Relaxed crystal structures

CoMnF4 (Cmmm), relaxed in r2SCAN+U:
{"group": "Cmmm", "cell": {"a": 6.763, "b": 6.788, "c": 3.256}, "sites": [["Co", "2a", 0, 0, 0], ["Mn", "2c", 0.5, 0, 0.5], ["F", "4g", 0.2983, 0, 0], ["F", "4j", 0, 0.1891, 0.5]]}

CoMn2F6 (P-31m), relaxed in r2SCAN+U:
{"group": "P-31m", "cell": {"a": 5.404, "c": 4.369}, "sites": [["Co", "1a", 0, 0, 0], ["Mn", "2d", "1/3", "2/3", 0.5], ["F", "6k", 0.3251, 0, 0.251]]}

CoMn2F6 (C2/m), relaxed in r2SCAN+U:
{"group": "C2/m", "cell": {"a": 15.807, "b": 3.333, "c": 4.156, "beta": 104.93}, "sites": [["Co", "2a", 0, 0, 0], ["Mn", "4i", 0.6716, 0, 0.6622], ["F", "4i", 0.1021, 0, 0.4057], ["F", "4i", 0.5609, 0, 0.8573], ["F", "4i", 0.2651, 0, 0.7735]]}

Co2Mn3F10 (C2/m), relaxed in r2SCAN+U:
{"group": "C2/m", "cell": {"a": 5.237, "b": 15.845, "c": 4.45, "beta": 90.1}, "sites": [["Mn", "2c", 0, 0, 0.5], ["Mn", "4h", 0, 0.1995, 0.5], ["Co", "4g", 0, 0.3983, 0], ["F", "4i", 0.3331, 0, 0.2181], ["F", "8j", 0.3394, 0.1985, 0.2487], ["F", "8j", 0.3227, 0.3998, 0.2616]]}

CoMn2F6 (C2/c), relaxed in r2SCAN+U:
{"group": "C2/c", "cell": {"a": 15.24, "b": 5.358, "c": 5.227, "beta": 90.49}, "sites": [["Co", "4e", 0, 0.1733, 0.25], ["Mn", "8f", 0.1715, 0.7102, 0.2365], ["F", "8f", 0.1, 0.382, 0.3898], ["F", "8f", 0.067, 0.8795, 0.4162], ["F", "8f", 0.238, 0.9945, 0.498]]}

Co2Mn3F10 (C2/m), relaxed in r2SCAN+U:
{"group": "C2/m", "cell": {"a": 24.723, "b": 3.276, "c": 4.665, "beta": 96.69}, "sites": [["Mn", "2a", 0, 0, 0], ["Mn", "4i", 0.1979, 0, 0.118], ["Co", "4i", 0.5989, 0, 0.56], ["F", "4i", 0.6533, 0, 0.9139], ["F", "4i", 0.542, 0, 0.2148], ["F", "4i", 0.1395, 0, 0.4094], ["F", "4i", 0.0592, 0, 0.7104], ["F", "4i", 0.7502, 0, 0.2362]]}

Co2Mn3F10 (C2/m), relaxed in PBE+U:
{"group": "C2/m", "cell": {"a": 25.177, "b": 3.313, "c": 4.928, "beta": 91.87}, "sites": [["Mn", "2a", 0, 0, 0], ["Mn", "4i", 0.1917, 0, 0.0272], ["Co", "4i", 0.596, 0, 0.5129], ["F", "4i", 0.6537, 0, 0.8146], ["F", "4i", 0.539, 0, 0.2047], ["F", "4i", 0.1325, 0, 0.3304], ["F", "4i", 0.0596, 0, 0.6952], ["F", "4i", 0.7347, 0, 0.2025]]}

CoMn2F6 (P2/m), relaxed in r2SCAN+U:
{"group": "P2/m", "cell": {"a": 15.245, "b": 3.295, "c": 4.576, "beta": 100.67}, "sites": [["Mn", "1a", 0, 0, 0], ["Mn", "1e", 0.5, 0.5, 0], ["Mn", "2m", 0.3278, 0, 0.1968], ["Co", "2n", 0.1638, 0.5, 0.5997], ["F", "2n", 0.2538, 0.5, 0.9785], ["F", "2n", 0.0695, 0.5, 0.2301], ["F", "2m", 0.2311, 0, 0.4676], ["F", "2m", 0.0982, 0, 0.7334], ["F", "2n", 0.4137, 0.5, 0.3326], ["F", "2m", 0.4137, 0, 0.8628]]}

CoMnF4 (Cm), relaxed in r2SCAN+U:
{"group": "Cm", "cell": {"a": 15.678, "b": 3.313, "c": 8.278, "beta": 104.71}, "sites": [["Co", "2a", 0, 0, 0], ["Co", "2a", 0.0021, 0, 0.4916], ["Co", "2a", 0.6716, 0, 0.3232], ["Mn", "2a", 0.6708, 0, 0.8256], ["Mn", "2a", 0.3264, 0, 0.1671], ["Mn", "2a", 0.3281, 0, 0.6627], ["F", "2a", 0.102, 0, 0.2063], ["F", "2a", 0.1009, 0, 0.6998], ["F", "2a", 0.8963, 0, 0.2947], ["F", "2a", 0.8979, 0, 0.7945], ["F", "2a", 0.5653, 0, 0.4242], ["F", "2a", 0.561, 0, 0.928], ["F", "2a", 0.4386, 0, 0.0714], ["F", "2a", 0.4395, 0, 0.5635], ["F", "2a", 0.2598, 0, 0.3823], ["F", "2a", 0.2645, 0, 0.8864], ["F", "2a", 0.7317, 0, 0.1158], ["F", "2a", 0.7342, 0, 0.6078]]}

CoMnF6 (R-3), relaxed in r2SCAN+U:
{"group": "R-3", "cell": {"a": 4.985, "c": 13.216}, "sites": [["Co", "3a", 0, 0, 0], ["Mn", "3b", 0, 0, 0.5], ["F", "18f", 0.0517, 0.3552, 0.0873]]}

CoMnF4 (P2/m), relaxed in r2SCAN+U:
{"group": "P2/m", "cell": {"a": 15.038, "b": 3.26, "c": 4.662, "beta": 99.42}, "sites": [["Mn", "1a", 0, 0, 0], ["Co", "1e", 0.5, 0.5, 0], ["Mn", "2m", 0.3283, 0, 0.169], ["Co", "2n", 0.1643, 0.5, 0.5858], ["F", "2n", 0.2538, 0.5, 0.9553], ["F", "2n", 0.0705, 0.5, 0.2243], ["F", "2m", 0.2327, 0, 0.4501], ["F", "2m", 0.0976, 0, 0.7238], ["F", "2n", 0.4148, 0.5, 0.3061], ["F", "2m", 0.4197, 0, 0.8535]]}

CoMnF4 (P2/m), relaxed in r2SCAN+U:
{"group": "P2/m", "cell": {"a": 15.145, "b": 3.276, "c": 4.522, "beta": 100.99}, "sites": [["Co", "1a", 0, 0, 0], ["Mn", "1e", 0.5, 0.5, 0], ["Mn", "2m", 0.3265, 0, 0.2059], ["Co", "2n", 0.1591, 0.5, 0.6023], ["F", "2n", 0.252, 0.5, 0.9824], ["F", "2n", 0.065, 0.5, 0.225], ["F", "2m", 0.2268, 0, 0.4696], ["F", "2m", 0.0938, 0, 0.742], ["F", "2n", 0.4139, 0.5, 0.3393], ["F", "2m", 0.4121, 0, 0.863]]}
